Relaxed surfaces of Pt3InSn5 (C2/c)

Miller indices refer to the conventional cell with roughly a = 14.4 Å, b = 6.5 Å, c = 9.1 Å, beta = 108.4°. A slab's termination, or an adsorbate's site, needn't be the most stable one. Unless it was free, the lattice is the bulk crystal's, which may come from another functional.

A (310) slab (6 In, 18 Pt and 30 Sn atoms), relaxed in r2SCAN:
54
Lattice="9.1119 0 0 2.2939 11.8656 0 0 0 23.7032" pbc="T T F"
Sn 4.583 2.637 7.196
Sn 9.13 2.626 7.167
In 2.31 6.579 7.242
Sn 6.857 6.607 7.23
Sn 4.61 10.534 7.21
Sn 9.119 10.537 7.213
Pt 2.312 11.852 8.147
Pt 4.582 0.043 8.212
Pt 2.311 3.898 8.22
Pt 6.858 3.95 8.209
Pt 4.596 7.919 8.206
Pt 9.135 7.909 8.2
Sn 2.268 1.281 9.036
Sn 6.888 1.313 9.026
Sn 4.581 5.274 9.007
Sn 9.144 5.253 8.994
Sn 2.31 9.245 9.013
In 6.866 9.261 9.042
Sn 4.575 0.009 10.937
Sn 2.327 3.944 10.938
Sn 6.829 3.95 10.932
Sn 4.606 7.927 10.92
Sn 9.113 7.918 10.903
In 2.305 11.849 10.908
Pt 9.13 5.26 11.8
Pt 2.294 1.32 11.852
Pt 6.85 1.32 11.852
Pt 4.582 5.303 11.852
Pt 2.3 9.202 11.851
Pt 6.863 9.244 11.903
Sn 9.124 2.63 12.766
In 4.577 2.656 12.795
Sn 2.275 6.578 12.784
Sn 6.881 6.587 12.8
Sn 4.555 10.561 12.765
Sn 9.164 10.554 12.772
Sn 6.812 1.326 14.677
Sn 2.32 1.358 14.667
In 9.128 5.243 14.661
Sn 4.572 5.259 14.69
Sn 2.301 9.23 14.696
Sn 6.849 9.251 14.709
Pt 9.118 2.597 15.491
Pt 2.286 6.585 15.497
Pt 6.859 6.596 15.504
Pt 4.57 10.607 15.483
Pt 9.135 10.554 15.494
Pt 4.57 2.653 15.556
Sn 0.004 0.002 16.508
Sn 4.57 0.013 16.537
Sn 2.271 3.97 16.493
Sn 6.875 3.968 16.49
In 4.572 7.925 16.461
Sn 9.136 7.897 16.474

A (11-2) slab (6 In, 18 Pt and 30 Sn atoms), relaxed in r2SCAN:
54
Lattice="7.9139 0 0 0.0022 13.6849 0 0 0 23.7142" pbc="T T F"
Sn 2.639 0.008 7.226
Sn 2.628 4.559 7.196
Sn 6.588 6.828 7.181
Sn 2.632 9.146 7.212
Sn 6.63 11.413 7.217
In 6.579 2.315 7.285
Pt 0.006 0.009 8.224
Pt 3.921 2.294 8.235
Pt 7.913 4.604 8.248
Pt 3.932 6.858 8.171
Pt 7.89 9.101 8.196
Pt 3.993 11.402 8.181
Sn 5.277 0.002 9.012
Sn 1.312 2.298 9.041
Sn 5.243 4.607 9.041
Sn 1.326 6.857 9.045
Sn 5.264 9.105 9.023
In 1.331 11.402 9.003
Sn 0.006 0.003 10.936
In 3.941 6.877 10.932
Sn 0.001 9.17 10.912
Sn 3.941 11.413 10.898
Sn 3.994 2.271 10.956
Sn 7.899 4.545 10.969
Pt 1.275 6.867 11.846
Pt 1.368 2.278 11.868
Pt 5.279 4.572 11.857
Pt 5.283 9.174 11.851
Pt 1.323 11.415 11.857
Pt 5.276 13.655 11.863
Sn 2.659 4.6 12.745
In 6.617 2.268 12.782
Sn 6.564 6.874 12.758
Sn 2.637 9.142 12.778
Sn 6.618 11.416 12.816
Sn 2.644 13.66 12.802
Sn 5.294 0.04 14.691
Sn 1.317 2.288 14.669
Sn 5.314 4.538 14.673
Sn 1.332 6.847 14.673
Sn 5.28 9.142 14.702
In 1.315 11.428 14.711
Pt 2.668 0.044 15.518
Pt 6.625 2.287 15.543
Pt 2.644 4.54 15.466
Pt 6.636 6.851 15.479
Pt 2.637 9.136 15.491
Pt 6.567 11.427 15.533
In 3.978 6.83 16.429
Sn 3.969 2.317 16.533
Sn 0.015 4.586 16.519
Sn 0.004 9.137 16.489
Sn 3.929 11.417 16.497
Sn 0.014 13.683 16.502

A (100) slab (4 In, 12 Pt and 20 Sn atoms), relaxed in r2SCAN:
36
Lattice="6.4584 0 0 0 9.1119 0 0 0 25.8099" pbc="T T F"
Sn 4.874 0.033 7.092
Sn 4.873 4.53 7.091
Sn 1.585 4.589 7.092
Sn 1.585 9.086 7.091
Pt 3.191 2.281 7.356
Pt 3.268 6.837 7.356
Sn 1.569 2.282 9.444
In 4.852 2.282 9.447
In 1.606 6.838 9.447
Sn 4.89 6.838 9.444
Pt 0.002 0.004 9.537
Pt 6.456 4.56 9.537
Sn 4.825 4.534 11.749
Sn 1.633 9.089 11.749
Sn 4.853 0.034 11.755
Pt 3.188 2.283 11.753
Sn 1.605 4.59 11.755
Pt 3.271 6.839 11.753
Pt 0.042 0.011 14.057
Sn 1.596 2.316 14.061
Sn 4.834 2.26 14.055
Pt 6.417 4.567 14.057
Sn 1.624 6.816 14.055
Sn 4.863 6.872 14.061
Pt 3.227 2.29 16.273
Pt 3.231 6.846 16.273
Sn 1.66 0.012 16.366
In 4.836 0.012 16.363
In 1.623 4.568 16.363
Sn 4.798 4.568 16.366
Pt 0.039 0.013 18.454
Pt 6.42 4.569 18.454
Sn 1.644 2.32 18.719
Sn 4.814 2.261 18.718
Sn 1.644 6.817 18.718
Sn 4.815 6.876 18.719
